Relaxed structures from a DFT study of SOCl2 adsorbed on Si(100)-(2×1), with one OH and one H on each dimer, and every OH on the same side of the row

They can include metastable forms and reference structures, such as a clean host or a free molecule. Learned potentials proposed many of the starting structures, and made any amorphous part.

A slab (Cl2H24O5SSi56), relaxed in r2SCAN+rVV10 with the first 32 atoms held:
88
Lattice="10.8715 0 0 0 10.8715 0 0 0 32" pbc="T T F"
H 0.806 0.806 5.006
H 6.239 0.804 5
H 1.912 1.912 5.006
H 7.35 1.914 5
H 3.524 3.524 5.006
H 8.957 3.522 5
H 4.63 4.63 5.006
H 10.068 4.632 5
H 0.804 6.239 5
H 6.242 6.242 5.006
H 7.348 7.348 5.006
H 1.914 7.35 5
H 3.522 8.957 5
H 8.959 8.959 5.006
H 4.632 10.068 5
H 10.066 10.066 5.006
Si 0 0 5.928
Si 5.436 0 5.928
Si 2.718 2.718 5.928
Si 8.154 2.718 5.928
Si 0 5.436 5.928
Si 5.436 5.436 5.928
Si 2.718 8.154 5.928
Si 8.154 8.154 5.928
Si 4.077 1.359 7.287
Si 9.513 1.359 7.287
Si 1.359 4.077 7.287
Si 6.795 4.077 7.287
Si 4.077 6.795 7.287
Si 9.513 6.795 7.287
Si 1.359 9.513 7.287
Si 6.795 9.513 7.287
Si 8.13 0.021 8.645
Si 5.453 2.691 8.643
Si 10.85 2.743 8.645
Si 8.184 5.416 8.642
Si 2.693 5.457 8.643
Si 0.017 8.127 8.644
Si 5.415 8.178 8.643
Si 2.741 10.859 8.645
Si 1.364 1.373 9.929
Si 4.064 4.065 9.92
Si 6.807 6.802 9.916
Si 9.503 9.503 9.923
Si 6.79 1.356 10.08
Si 9.518 4.081 10.085
Si 1.349 6.785 10.08
Si 4.082 9.523 10.075
Si 5.465 5.406 11.201
Si 0.017 10.851 11.217
Si 2.709 2.73 11.279
Si 8.151 8.151 11.268
Si 2.718 8.154 11.447
Si 5.437 0.001 11.492
Si 8.158 2.712 11.466
Si 0.006 5.426 11.505
Si 4.159 6.706 12.635
Si 9.595 1.272 12.678
Si 4.006 1.431 12.743
Si 6.73 4.136 12.72
Si 9.444 6.856 12.747
Si 1.302 9.573 12.713
Si 1.418 4.008 12.803
Si 6.854 9.444 12.766
Si 2.217 0.484 13.946
Si 4.936 3.228 13.948
Si 3.255 4.973 13.94
Si 7.638 5.932 13.941
Si 5.899 7.611 13.922
Si 10.373 8.668 13.922
Si 8.666 10.388 13.947
Si 0.482 2.164 13.97
H 2.578 0.099 15.343
H 10.766 8.331 15.329
H 5.313 2.878 15.35
H 7.958 5.561 15.351
O 5.251 7.876 15.443
O 10.84 2.412 15.528
O 2.918 5.565 15.472
O 8.223 10.833 15.486
O 10.806 5.251 15.675
H 10.725 3.34 15.778
H 3.55 6.238 15.762
H 8.803 0.608 15.906
H 5.792 8.372 16.066
S 0.503 6.081 16.717
Cl 9.741 6.833 17.811
Cl 1.225 4.787 18.182

A slab (Cl2H24O5SSi56), relaxed in r2SCAN+rVV10 with the first 32 atoms held:
88
Lattice="10.8715 0 0 0 10.8715 0 0 0 32" pbc="T T F"
H 0.806 0.806 5.006
H 6.239 0.804 5
H 1.912 1.912 5.006
H 7.35 1.914 5
H 3.524 3.524 5.006
H 8.957 3.522 5
H 4.63 4.63 5.006
H 10.068 4.632 5
H 0.804 6.239 5
H 6.242 6.242 5.006
H 7.348 7.348 5.006
H 1.914 7.35 5
H 3.522 8.957 5
H 8.959 8.959 5.006
H 4.632 10.068 5
H 10.066 10.066 5.006
Si 0 0 5.928
Si 5.436 0 5.928
Si 2.718 2.718 5.928
Si 8.154 2.718 5.928
Si 0 5.436 5.928
Si 5.436 5.436 5.928
Si 2.718 8.154 5.928
Si 8.154 8.154 5.928
Si 4.077 1.359 7.287
Si 9.513 1.359 7.287
Si 1.359 4.077 7.287
Si 6.795 4.077 7.287
Si 4.077 6.795 7.287
Si 9.513 6.795 7.287
Si 1.359 9.513 7.287
Si 6.795 9.513 7.287
Si 8.13 0.021 8.644
Si 5.451 2.692 8.644
Si 10.85 2.744 8.645
Si 8.184 5.418 8.643
Si 2.693 5.457 8.644
Si 0.017 8.125 8.644
Si 5.416 8.178 8.643
Si 2.742 10.859 8.644
Si 1.367 1.374 9.927
Si 4.061 4.064 9.923
Si 6.808 6.804 9.918
Si 9.502 9.501 9.921
Si 6.791 1.356 10.078
Si 9.522 4.085 10.084
Si 1.349 6.784 10.081
Si 4.083 9.522 10.075
Si 5.466 5.405 11.199
Si 0.022 10.847 11.208
Si 2.703 2.731 11.286
Si 8.151 8.154 11.273
Si 2.718 8.153 11.447
Si 5.44 0 11.491
Si 8.159 2.716 11.459
Si 0.007 5.428 11.512
Si 4.161 6.706 12.631
Si 9.593 1.266 12.657
Si 4.01 1.429 12.74
Si 6.735 4.137 12.717
Si 1.303 9.574 12.712
Si 1.413 4.008 12.82
Si 9.445 6.861 12.752
Si 6.854 9.446 12.773
Si 2.22 0.489 13.94
Si 4.944 3.224 13.943
Si 3.265 4.969 13.936
Si 7.64 5.932 13.941
Si 5.899 7.608 13.922
Si 10.373 8.675 13.927
Si 8.67 10.398 13.948
Si 0.462 2.152 13.962
H 2.575 0.104 15.34
H 5.317 2.876 15.347
H 7.954 5.556 15.349
H 10.769 8.349 15.335
O 10.847 5.38 15.404
O 5.245 7.863 15.444
O 8.256 0.008 15.481
O 10.675 2.327 15.48
O 2.954 5.558 15.476
H 8.824 0.698 15.846
H 3.58 6.242 15.753
H 0.249 2.897 16.117
H 5.79 8.345 16.075
S 0.505 5.983 16.6
Cl 9.727 6.632 17.735
Cl 1.061 4.373 17.874

A slab (Cl2H24O5SSi56), relaxed in r2SCAN+rVV10 with the first 32 atoms held:
88
Lattice="10.8715 0 0 0 10.8715 0 0 0 32" pbc="T T F"
H 0.806 0.806 5.006
H 6.239 0.804 5
H 1.912 1.912 5.006
H 7.35 1.914 5
H 3.524 3.524 5.006
H 8.957 3.522 5
H 4.63 4.63 5.006
H 10.068 4.632 5
H 0.804 6.239 5
H 6.242 6.242 5.006
H 7.348 7.348 5.006
H 1.914 7.35 5
H 3.522 8.957 5
H 8.959 8.959 5.006
H 4.632 10.068 5
H 10.066 10.066 5.006
Si 0 0 5.928
Si 5.436 0 5.928
Si 2.718 2.718 5.928
Si 8.154 2.718 5.928
Si 0 5.436 5.928
Si 5.436 5.436 5.928
Si 2.718 8.154 5.928
Si 8.154 8.154 5.928
Si 4.077 1.359 7.287
Si 9.513 1.359 7.287
Si 1.359 4.077 7.287
Si 6.795 4.077 7.287
Si 4.077 6.795 7.287
Si 9.513 6.795 7.287
Si 1.359 9.513 7.287
Si 6.795 9.513 7.287
Si 8.129 0.022 8.644
Si 5.454 2.693 8.645
Si 10.85 2.741 8.641
Si 8.173 5.423 8.646
Si 2.695 5.457 8.644
Si 0.018 8.129 8.643
Si 5.415 8.178 8.645
Si 2.749 10.849 8.642
Si 1.369 1.362 9.911
Si 4.07 4.071 9.924
Si 6.795 6.805 9.932
Si 9.502 9.502 9.921
Si 6.786 1.351 10.082
Si 9.513 4.082 10.072
Si 1.358 6.794 10.078
Si 4.089 9.517 10.085
Si 5.446 5.42 11.233
Si 0.026 10.847 11.206
Si 2.72 2.707 11.254
Si 8.146 8.163 11.273
Si 8.151 2.719 11.457
Si 0 5.433 11.478
Si 2.729 8.15 11.466
Si 5.446 10.864 11.506
Si 9.595 1.273 12.65
Si 4.01 1.423 12.743
Si 1.418 4.001 12.738
Si 6.732 4.138 12.725
Si 4.147 6.709 12.706
Si 9.448 6.86 12.732
Si 1.303 9.576 12.714
Si 6.867 9.448 12.797
Si 2.208 0.502 13.938
Si 0.471 2.185 13.921
Si 4.937 3.222 13.939
Si 3.22 4.919 13.943
Si 7.665 5.92 13.948
Si 10.393 8.648 13.933
Si 8.717 10.387 13.941
Si 5.936 7.601 13.959
H 2.536 0.131 15.347
H 5.295 2.897 15.35
H 8.021 5.547 15.35
H 10.765 8.297 15.337
O 5.456 0.04 15.41
O 10.713 2.485 15.44
O 8.402 0.028 15.501
O 2.707 5.282 15.488
O 5.498 7.855 15.557
H 4.619 8.223 15.696
H 8.928 0.781 15.8
H 0.38 3.015 16.035
H 3.391 5.552 16.107
S 6.016 10.504 16.674
Cl 6.475 1.378 17.75
Cl 4.348 9.908 17.859

A slab (Cl2H24O5SSi56), relaxed in r2SCAN+rVV10 with the first 32 atoms held:
88
Lattice="10.8715 0 0 0 10.8715 0 0 0 32" pbc="T T F"
H 0.806 0.806 5.006
H 6.239 0.804 5
H 1.912 1.912 5.006
H 7.35 1.914 5
H 3.524 3.524 5.006
H 8.957 3.522 5
H 4.63 4.63 5.006
H 10.068 4.632 5
H 0.804 6.239 5
H 6.242 6.242 5.006
H 7.348 7.348 5.006
H 1.914 7.35 5
H 3.522 8.957 5
H 8.959 8.959 5.006
H 4.632 10.068 5
H 10.066 10.066 5.006
Si 0 0 5.928
Si 5.436 0 5.928
Si 2.718 2.718 5.928
Si 8.154 2.718 5.928
Si 0 5.436 5.928
Si 5.436 5.436 5.928
Si 2.718 8.154 5.928
Si 8.154 8.154 5.928
Si 4.077 1.359 7.287
Si 9.513 1.359 7.287
Si 1.359 4.077 7.287
Si 6.795 4.077 7.287
Si 4.077 6.795 7.287
Si 9.513 6.795 7.287
Si 1.359 9.513 7.287
Si 6.795 9.513 7.287
Si 8.133 0.024 8.643
Si 5.46 2.707 8.644
Si 10.848 2.739 8.643
Si 8.167 5.41 8.644
Si 2.697 5.461 8.646
Si 0.032 8.136 8.642
Si 5.412 8.174 8.644
Si 2.735 10.84 8.643
Si 1.349 1.345 9.917
Si 4.087 4.094 9.929
Si 6.777 6.781 9.927
Si 9.527 9.52 9.916
Si 6.799 1.368 10.074
Si 9.507 4.074 10.075
Si 1.37 6.805 10.084
Si 4.067 9.499 10.082
Si 2.744 2.687 11.202
Si 8.188 8.119 11.199
Si 10.867 0.001 11.27
Si 5.417 5.454 11.296
Si 5.435 10.869 11.446
Si 8.156 2.718 11.488
Si 0.004 5.436 11.453
Si 2.728 8.144 11.517
Si 1.436 3.978 12.639
Si 6.881 9.419 12.625
Si 4.018 1.415 12.713
Si 6.73 4.148 12.741
Si 9.454 6.851 12.721
Si 1.294 9.585 12.748
Si 9.571 1.295 12.771
Si 4.126 6.726 12.843
Si 2.217 0.523 13.938
Si 0.517 2.247 13.94
Si 4.942 3.2 13.935
Si 7.662 5.94 13.949
Si 5.992 7.69 13.947
Si 10.361 8.653 13.936
Si 8.615 10.329 13.915
Si 3.171 4.844 13.956
H 2.593 0.193 15.345
H 5.291 2.82 15.337
H 10.69 8.289 15.349
H 8.039 5.59 15.351
O 7.95 10.585 15.432
O 0.109 2.749 15.468
O 2.504 4.976 15.473
O 5.725 8.311 15.482
H 6.301 9.059 15.699
H 0.692 3.435 15.819
H 8.477 0.208 16.066
H 3.113 5.267 16.17
Cl 2.622 8.231 16.4
O 4.465 6.149 17.09
S 4.209 7.502 17.538
Cl 3.167 7.303 19.353

A slab (Cl2H24O5SSi56), relaxed in r2SCAN+rVV10 with the first 32 atoms held:
88
Lattice="10.8715 0 0 0 10.8715 0 0 0 32" pbc="T T F"
H 0.806 0.806 5.006
H 6.239 0.804 5
H 1.912 1.912 5.006
H 7.35 1.914 5
H 3.524 3.524 5.006
H 8.957 3.522 5
H 4.63 4.63 5.006
H 10.068 4.632 5
H 0.804 6.239 5
H 6.242 6.242 5.006
H 7.348 7.348 5.006
H 1.914 7.35 5
H 3.522 8.957 5
H 8.959 8.959 5.006
H 4.632 10.068 5
H 10.066 10.066 5.006
Si 0 0 5.928
Si 5.436 0 5.928
Si 2.718 2.718 5.928
Si 8.154 2.718 5.928
Si 0 5.436 5.928
Si 5.436 5.436 5.928
Si 2.718 8.154 5.928
Si 8.154 8.154 5.928
Si 4.077 1.359 7.287
Si 9.513 1.359 7.287
Si 1.359 4.077 7.287
Si 6.795 4.077 7.287
Si 4.077 6.795 7.287
Si 9.513 6.795 7.287
Si 1.359 9.513 7.287
Si 6.795 9.513 7.287
Si 8.132 0.024 8.642
Si 5.457 2.7 8.645
Si 10.858 2.736 8.645
Si 8.164 5.416 8.643
Si 2.696 5.46 8.646
Si 0.025 8.133 8.641
Si 5.417 8.167 8.646
Si 2.736 10.855 8.643
Si 1.369 1.365 9.94
Si 4.078 4.082 9.929
Si 6.778 6.778 9.944
Si 9.515 9.515 9.917
Si 6.795 1.363 10.075
Si 9.51 4.078 10.058
Si 1.362 6.8 10.079
Si 4.074 9.511 10.063
Si 8.169 8.137 11.227
Si 0.007 10.864 11.246
Si 2.746 2.72 11.264
Si 5.419 5.417 11.29
Si 8.171 2.716 11.463
Si 10.858 5.436 11.452
Si 2.724 8.166 11.474
Si 5.438 10.86 11.455
Si 9.579 1.279 12.726
Si 4.025 1.397 12.733
Si 1.389 3.998 12.694
Si 6.763 4.133 12.735
Si 9.452 6.863 12.723
Si 6.873 9.432 12.691
Si 1.294 9.583 12.734
Si 4.131 6.751 12.755
Si 2.211 0.506 13.949
Si 0.487 2.214 13.949
Si 7.668 5.943 13.946
Si 5.957 7.66 13.94
Si 10.373 8.654 13.94
Si 8.643 10.35 13.935
Si 5.181 2.98 14.04
Si 2.942 5.146 14.019
O 4.072 4.086 14.598
H 5.801 2.357 15.242
H 8.05 5.592 15.346
O 2.094 5.73 15.303
H 10.724 8.293 15.346
H 2.572 0.141 15.352
O 10.848 2.626 15.477
O 5.484 8.101 15.48
O 8.074 10.701 15.462
H 0.448 3.351 15.9
H 6.062 8.721 15.939
H 8.607 0.43 15.992
H 2.614 6.174 15.987
S 4.98 5.732 16.967
Cl 4.476 4.014 17.921
Cl 5.586 6.914 18.499

A slab (Cl2H24O5SSi56), relaxed in r2SCAN+rVV10 with the first 32 atoms held:
88
Lattice="10.8715 0 0 0 10.8715 0 0 0 32" pbc="T T F"
H 0.806 0.806 5.006
H 6.239 0.804 5
H 1.912 1.912 5.006
H 7.35 1.914 5
H 3.524 3.524 5.006
H 8.957 3.522 5
H 4.63 4.63 5.006
H 10.068 4.632 5
H 0.804 6.239 5
H 6.242 6.242 5.006
H 7.348 7.348 5.006
H 1.914 7.35 5
H 3.522 8.957 5
H 8.959 8.959 5.006
H 4.632 10.068 5
H 10.066 10.066 5.006
Si 0 0 5.928
Si 5.436 0 5.928
Si 2.718 2.718 5.928
Si 8.154 2.718 5.928
Si 0 5.436 5.928
Si 5.436 5.436 5.928
Si 2.718 8.154 5.928
Si 8.154 8.154 5.928
Si 4.077 1.359 7.287
Si 9.513 1.359 7.287
Si 1.359 4.077 7.287
Si 6.795 4.077 7.287
Si 4.077 6.795 7.287
Si 9.513 6.795 7.287
Si 1.359 9.513 7.287
Si 6.795 9.513 7.287
Si 8.132 0.025 8.642
Si 5.456 2.708 8.645
Si 10.857 2.736 8.645
Si 8.163 5.412 8.643
Si 2.696 5.46 8.648
Si 0.03 8.133 8.64
Si 5.417 8.165 8.644
Si 2.732 10.854 8.644
Si 1.366 1.366 9.943
Si 4.08 4.09 9.936
Si 6.774 6.77 9.942
Si 9.525 9.518 9.91
Si 6.798 1.371 10.071
Si 9.509 4.076 10.061
Si 1.363 6.8 10.084
Si 4.068 9.501 10.059
Si 8.186 8.122 11.201
Si -0.001 0 11.256
Si 2.75 2.718 11.26
Si 5.409 5.432 11.31
Si 5.434 10.86 11.429
Si 8.167 2.721 11.472
Si 10.859 5.432 11.454
Si 2.723 8.161 11.488
Si 6.887 9.432 12.625
Si 9.575 1.288 12.749
Si 4.028 1.383 12.72
Si 1.401 4 12.688
Si 6.753 4.137 12.744
Si 9.452 6.859 12.726
Si 1.29 9.586 12.736
Si 4.127 6.761 12.802
Si 2.213 0.507 13.948
Si 7.652 5.957 13.947
Si 5.975 7.712 13.928
Si 10.368 8.656 13.938
Si 8.624 10.336 13.915
Si 0.499 2.226 13.953
Si 5.178 2.957 14.036
Si 2.947 5.125 14.048
O 4.047 4.029 14.594
H 5.81 2.316 15.221
H 2.582 0.14 15.349
O 2.068 5.672 15.324
H 10.711 8.298 15.347
H 8.03 5.609 15.354
O 7.973 10.617 15.43
O 0.025 2.671 15.482
O 5.626 8.315 15.451
H 6.209 9.031 15.738
H 0.49 3.425 15.858
H 8.489 0.284 16.037
H 2.519 6.172 16.018
S 5.471 6.138 16.975
Cl 5.435 4.301 17.841
Cl 3.814 7.02 17.773

A slab (Cl2H24O5SSi56), relaxed in r2SCAN+rVV10 with the first 32 atoms held:
88
Lattice="10.8715 0 0 0 10.8715 0 0 0 32" pbc="T T F"
H 0.806 0.806 5.006
H 6.239 0.804 5
H 1.912 1.912 5.006
H 7.35 1.914 5
H 3.524 3.524 5.006
H 8.957 3.522 5
H 4.63 4.63 5.006
H 10.068 4.632 5
H 0.804 6.239 5
H 6.242 6.242 5.006
H 7.348 7.348 5.006
H 1.914 7.35 5
H 3.522 8.957 5
H 8.959 8.959 5.006
H 4.632 10.068 5
H 10.066 10.066 5.006
Si 0 0 5.928
Si 5.436 0 5.928
Si 2.718 2.718 5.928
Si 8.154 2.718 5.928
Si 0 5.436 5.928
Si 5.436 5.436 5.928
Si 2.718 8.154 5.928
Si 8.154 8.154 5.928
Si 4.077 1.359 7.287
Si 9.513 1.359 7.287
Si 1.359 4.077 7.287
Si 6.795 4.077 7.287
Si 4.077 6.795 7.287
Si 9.513 6.795 7.287
Si 1.359 9.513 7.287
Si 6.795 9.513 7.287
Si 8.131 0.024 8.642
Si 5.456 2.7 8.645
Si 10.858 2.737 8.645
Si 8.165 5.418 8.643
Si 2.696 5.459 8.646
Si 0.024 8.132 8.641
Si 5.417 8.167 8.646
Si 2.737 10.856 8.643
Si 1.371 1.367 9.94
Si 4.077 4.081 9.929
Si 6.78 6.78 9.944
Si 9.514 9.513 9.915
Si 6.794 1.362 10.075
Si 9.511 4.079 10.058
Si 1.362 6.798 10.08
Si 4.076 9.511 10.064
Si 8.165 8.141 11.232
Si 0.011 10.86 11.239
Si 2.742 2.724 11.27
Si 5.422 5.414 11.286
Si 8.17 2.717 11.459
Si 10.858 5.436 11.456
Si 2.724 8.164 11.472
Si 5.438 10.859 11.458
Si 9.581 1.276 12.711
Si 4.024 1.398 12.733
Si 1.386 4 12.709
Si 6.764 4.133 12.735
Si 4.134 6.747 12.747
Si 9.451 6.865 12.724
Si 6.872 9.435 12.702
Si 1.294 9.581 12.732
Si 2.211 0.503 13.946
Si 0.481 2.203 13.947
Si 7.669 5.943 13.947
Si 5.952 7.656 13.94
Si 10.372 8.656 13.94
Si 8.648 10.359 13.936
Si 5.182 2.978 14.04
Si 2.949 5.15 14.023
O 4.072 4.082 14.604
H 5.806 2.35 15.236
H 8.056 5.592 15.346
O 2.121 5.753 15.309
H 10.725 8.295 15.345
H 2.571 0.138 15.35
O 10.813 2.583 15.475
O 5.457 8.08 15.478
O 8.105 10.738 15.463
H 0.436 3.261 15.947
H 8.635 0.497 15.961
H 2.644 6.207 15.983
H 6.036 8.677 15.964
S 5.045 5.675 16.951
Cl 4.596 3.953 17.923
Cl 5.816 6.819 18.438
